Relaxed surfaces of NiPdSi2 (Pmc21)

Miller indices refer to the conventional cell with roughly a = 3.4 Å, b = 5.9 Å, c = 5.4 Å. A slab's termination, or an adsorbate's site, needn't be the most stable one. Unless it was free, the lattice is the bulk crystal's, which may come from another functional.

A (110) slab (6 Ni, 6 Pd and 12 Si atoms), relaxed in RPBE:
24
Lattice="5.4535 0 0 0 6.8816 0 0 0 22.2599" pbc="T T F"
Si 4.49 3.073 7.369
Si 3.623 6.746 7.41
Pd 2.703 4.545 8.084
Ni 5.403 1.134 8.229
Ni 2.789 1.783 8.423
Pd 5.382 5.279 8.366
Si 0.968 3.097 9
Si 1.707 6.741 9.131
Si 4.402 1.639 10.197
Si 3.663 5.287 10.227
Pd 2.654 3.11 11.002
Ni 5.439 6.596 10.993
Ni 2.712 0.285 11.267
Pd 5.381 3.772 11.258
Si 0.936 1.594 12.033
Si 1.675 5.242 12.063
Si 4.434 0.141 13.129
Si 3.694 3.784 13.26
Ni 0.062 5.098 13.837
Pd 2.656 1.603 13.894
Ni 2.676 5.748 14.031
Pd 5.43 2.336 14.176
Si 0.896 0.136 14.85
Si 1.763 3.809 14.891

A (110) slab with H2O added as an adsorbate (2 H, 12 Ni, 1 O, 12 Pd and 24 Si atoms), relaxed in RPBE with the first 24 atoms held:
51
Lattice="5.4535 6.8816 0 -5.4535 6.8816 0 0 0 22.2599" pbc="T T F"
Si -0.963 3.073 6.119
Si -0.963 9.954 6.119
Si -1.831 6.746 6.16
Si 3.623 6.746 6.16
Pd -2.75 4.545 6.834
Pd 2.703 4.545 6.834
Ni -0.05 1.134 6.979
Ni -0.05 8.015 6.979
Pd -0.071 5.279 7.116
Pd -0.071 12.16 7.116
Ni -2.664 8.665 7.173
Ni 2.789 8.665 7.173
Si 0.968 3.097 7.75
Si 0.968 9.979 7.75
Si -3.746 6.741 7.881
Si 1.707 6.741 7.881
Si -1.051 1.639 8.947
Si -1.051 8.521 8.947
Si -1.79 5.287 8.977
Si 3.663 5.287 8.977
Ni -0.015 6.596 9.743
Ni -0.015 13.478 9.743
Pd -2.8 9.992 9.752
Pd 2.654 9.992 9.752
Pd -0.077 3.763 10.008
Ni -2.748 7.168 10.017
Ni 2.718 7.163 10.029
Pd -0.074 10.653 10.01
Si 0.94 8.487 10.745
Si 0.942 1.594 10.794
Si -3.785 5.245 10.826
Si 1.687 5.227 10.801
Si -1.049 7.018 11.872
Si 4.427 7.022 11.886
Si -1.783 3.77 12.018
Si -1.779 10.655 12.016
Ni 0.051 5.086 12.546
Ni 0.044 11.971 12.582
Pd -2.797 8.478 12.682
Pd 2.654 8.489 12.693
Ni -2.779 5.741 12.799
Ni 2.676 5.735 12.788
Pd -0.028 2.332 12.924
Pd -0.015 9.215 12.9
Si 0.906 7.001 13.495
Si -4.563 6.999 13.616
Si 1.746 3.81 13.656
Si 1.75 10.709 13.679
H -0.341 5.895 15.42
O 0.048 6.795 15.448
H -0.726 7.398 15.419

A (110) slab with NH3 added as an adsorbate (3 H, 1 N, 12 Ni, 12 Pd and 24 Si atoms), relaxed in RPBE with the first 24 atoms held:
52
Lattice="5.4535 6.8816 0 -5.4535 6.8816 0 0 0 22.2599" pbc="T T F"
Si -0.963 3.073 6.119
Si -0.963 9.954 6.119
Si -1.831 6.746 6.16
Si 3.623 6.746 6.16
Pd -2.75 4.545 6.834
Pd 2.703 4.545 6.834
Ni -0.05 1.134 6.979
Ni -0.05 8.015 6.979
Pd -0.071 5.279 7.116
Pd -0.071 12.16 7.116
Ni -2.664 8.665 7.173
Ni 2.789 8.665 7.173
Si 0.968 3.097 7.75
Si 0.968 9.979 7.75
Si -3.746 6.741 7.881
Si 1.707 6.741 7.881
Si -1.051 1.639 8.947
Si -1.051 8.521 8.947
Si -1.79 5.287 8.977
Si 3.663 5.287 8.977
Ni -0.015 6.596 9.743
Ni -0.015 13.478 9.743
Pd -2.8 9.992 9.752
Pd 2.654 9.992 9.752
Pd -0.075 3.771 10.008
Ni -2.731 7.164 10.023
Ni 2.703 7.167 10.016
Pd -0.078 10.642 10.004
Si 0.945 1.608 10.737
Si -3.764 5.226 10.797
Si 1.666 5.245 10.826
Si 0.943 8.478 10.797
Si -1.025 7.031 11.887
Si 4.406 7.021 11.887
Si -1.792 3.773 12.019
Si -1.789 10.65 12.024
Ni 0.048 11.965 12.521
Ni 0.036 5.091 12.574
Pd -2.803 8.492 12.702
Pd 2.652 8.48 12.684
Ni -2.768 5.74 12.78
Ni 2.669 5.742 12.796
Pd -0.015 2.335 12.871
Pd -0.028 9.214 12.925
Si -4.542 6.987 13.499
Si 0.888 6.996 13.622
Si 1.739 3.828 13.686
Si 1.735 10.712 13.672
N -5.199 6.863 15.399
H 4.68 6.864 15.385
H 0.575 12.863 15.816
H 0.577 0.768 15.971
